Relaxed structures: SrCr2P2

In SrCr2P2, one Sr atom in 5 was replaced by Zr or La. All runs used one cell of 25 atoms, in which the atoms and the lattice relaxed.

SrCr2P2 (I4/mmm), spin-polarized, relaxed in PBEsol:
{"group": "I4/mmm", "cell": {"a": 3.71, "c": 12.397}, "sites": [["Cr", "4d", 0, 0.5, 0.25], ["P", "4e", 0, 0, 0.3616], ["Sr", "2a", 0, 0, 0]]}

SrCr2P2 (I4/mmm), spin-polarized, relaxed in r2SCAN (doubtful: it relaxed to a cell whose proportions differ from the given one's by over 8%):
{"group": "I4/mmm", "cell": {"a": 3.972, "c": 11.996}, "sites": [["Cr", "4d", 0, 0.5, 0.25], ["P", "4e", 0, 0, 0.3606], ["Sr", "2a", 0, 0, 0]]}

Zr substituting for Sr in SrCr2P2 (I4/mmm), 1 in 5, spin-polarized, relaxed in PBEsol:
{"group": "I4/m", "cell": {"a": 8.302, "c": 11.735}, "sites": [["Cr", "4d", 0, 0.5, 0.25], ["Cr", "16i", 0.1017, 0.2008, 0.2514], ["P", "4e", 0, 0, 0.3652], ["P", "16i", 0.0967, 0.7063, 0.1333], ["Sr", "8h", 0.102, 0.6996, 0.5], ["Zr", "2a", 0, 0, 0]]}

Zr substituting for Sr in SrCr2P2 (I4/mmm), 1 in 5, spin-polarized, relaxed in r2SCAN:
{"group": "I4/m", "cell": {"a": 8.667, "c": 11.899}, "sites": [["Cr", "4d", 0, 0.5, 0.25], ["Cr", "16i", 0.1006, 0.2001, 0.2512], ["P", "4e", 0, 0, 0.3665], ["P", "16i", 0.0975, 0.7067, 0.1322], ["Sr", "8h", 0.1008, 0.6991, 0.5], ["Zr", "2a", 0, 0, 0]]}

La substituting for Sr in SrCr2P2 (I4/mmm), 1 in 5, spin-polarized, relaxed in PBEsol:
{"group": "I4/m", "cell": {"a": 8.324, "c": 12.211}, "sites": [["Cr", "4d", 0, 0.5, 0.25], ["Cr", "16i", 0.1005, 0.7997, 0.2504], ["La", "2a", 0, 0, 0], ["P", "4e", 0, 0, 0.3622], ["P", "16i", 0.0989, 0.2979, 0.1376], ["Sr", "8h", 0.0985, 0.2993, 0.5]]}

La substituting for Sr in SrCr2P2 (I4/mmm), 1 in 5, spin-polarized, relaxed in r2SCAN:
{"group": "I4/m", "cell": {"a": 8.715, "c": 12.301}, "sites": [["Cr", "4d", 0, 0.5, 0.25], ["Cr", "16i", 0.1004, 0.2003, 0.2513], ["La", "2a", 0, 0, 0], ["P", "4e", 0, 0, 0.3635], ["P", "16i", 0.0987, 0.703, 0.1368], ["Sr", "8h", 0.098, 0.7001, 0.5]]}
